Relaxed point defects in Zr2Re7N14 (Ama2)

Each is one defect in a periodic cell, named by the atoms that it adds and removes. Nearby atoms may have rearranged, and its site needn't be the most stable one. Unless it was free, the lattice is the bulk crystal's, which may come from another functional.

One N vacancy (N55Re28Zr8, net moment 0.9 μB), relaxed in r2SCAN:
91
Lattice="0 0 9.7851 0 -9.8629 12.2314 11.0846 0 0" pbc="T T T"
N 6.801 -0.003 1.58
N 9.817 -0.037 1.614
Re 0.012 0 3.225
Re 5.559 0 3.232
N 1.258 -1.383 4.079
N 4.323 -1.388 4.081
N 6.815 -1.374 4.086
N 9.845 -1.374 4.096
Zr 8.342 -0.011 4.886
Re 0.049 -4.205 5.69
Re 5.545 -4.218 5.699
Re 0.037 -1.429 5.713
Re 5.548 -1.436 5.711
N 6.767 -2.828 6.512
N 9.903 -2.817 6.512
N 6.808 -0.005 6.479
N 4.3 -2.851 6.557
N 1.292 -2.839 6.559
Zr 2.78 -4.265 7.348
Re 0.007 -5.642 8.131
Re 5.586 -5.648 8.144
Re 5.605 -2.807 8.145
Re 11.057 -2.801 8.14
N 1.257 -4.209 8.914
N 4.331 -4.221 8.919
N 1.228 -7.028 8.953
N 4.356 -7.035 8.954
N 6.824 -7.016 9.006
N 9.85 -7.008 8.988
N 6.817 -4.248 8.981
N 9.847 -4.247 8.967
N 1.249 -1.375 8.973
N 4.316 -1.384 8.974
N 6.81 -1.367 8.985
N 9.841 -1.369 8.973
Zr 8.341 -5.602 9.792
Zr 8.35 0.001 9.781
Re 5.51 -7.052 10.592
Re 0.065 -7.044 10.597
Re 0.038 -4.216 10.585
Re 5.534 -4.215 10.594
Re 0.018 -1.434 10.607
Re 5.54 -1.434 10.605
N 9.862 -5.645 11.339
N 4.297 -8.487 11.428
N 6.788 -8.474 11.422
N 9.848 -8.458 11.391
N 1.283 -5.619 11.435
N 4.301 -5.614 11.429
N 6.788 -5.646 11.365
N 1.276 -2.846 11.45
N 6.759 -2.829 11.402
N 9.89 -2.833 11.394
N 1.264 -8.466 11.466
N 4.291 -2.853 11.455
Zr 2.752 -9.838 12.242
Zr 2.753 -4.273 12.256
Re 5.563 -8.427 13.05
Re 5.581 -5.648 13.039
Re 11.05 -5.611 13.031
Re 5.604 -2.813 13.037
Re 11.045 -2.804 13.04
Re 11.044 -8.458 13.077
N 1.269 -9.852 13.83
N 4.306 -9.856 13.819
N 4.337 -7.033 13.849
N 1.249 -4.223 13.818
N 4.332 -4.224 13.816
N 6.814 -7.016 13.898
N 9.852 -7.008 13.89
N 6.819 -4.259 13.872
N 9.822 -4.209 13.891
Zr 8.386 -5.612 14.693
Re 0.073 -7.055 15.475
Re 5.509 -7.053 15.482
N 1.295 -8.482 16.285
N 4.306 -8.489 16.32
N 6.796 -8.477 16.31
N 9.855 -8.488 16.314
N 6.792 -5.651 16.256
N 1.296 -5.618 16.283
N 4.306 -5.613 16.318
N 9.874 -5.618 16.261
Zr 2.773 -9.845 17.111
Re 0.018 -8.42 17.931
Re 5.573 -8.428 17.942
N 4.312 -9.858 18.706
N 9.86 -9.858 18.706
N 1.28 -9.849 18.707
Re 5.553 -9.86 20.359
Re 0.014 -9.844 20.359
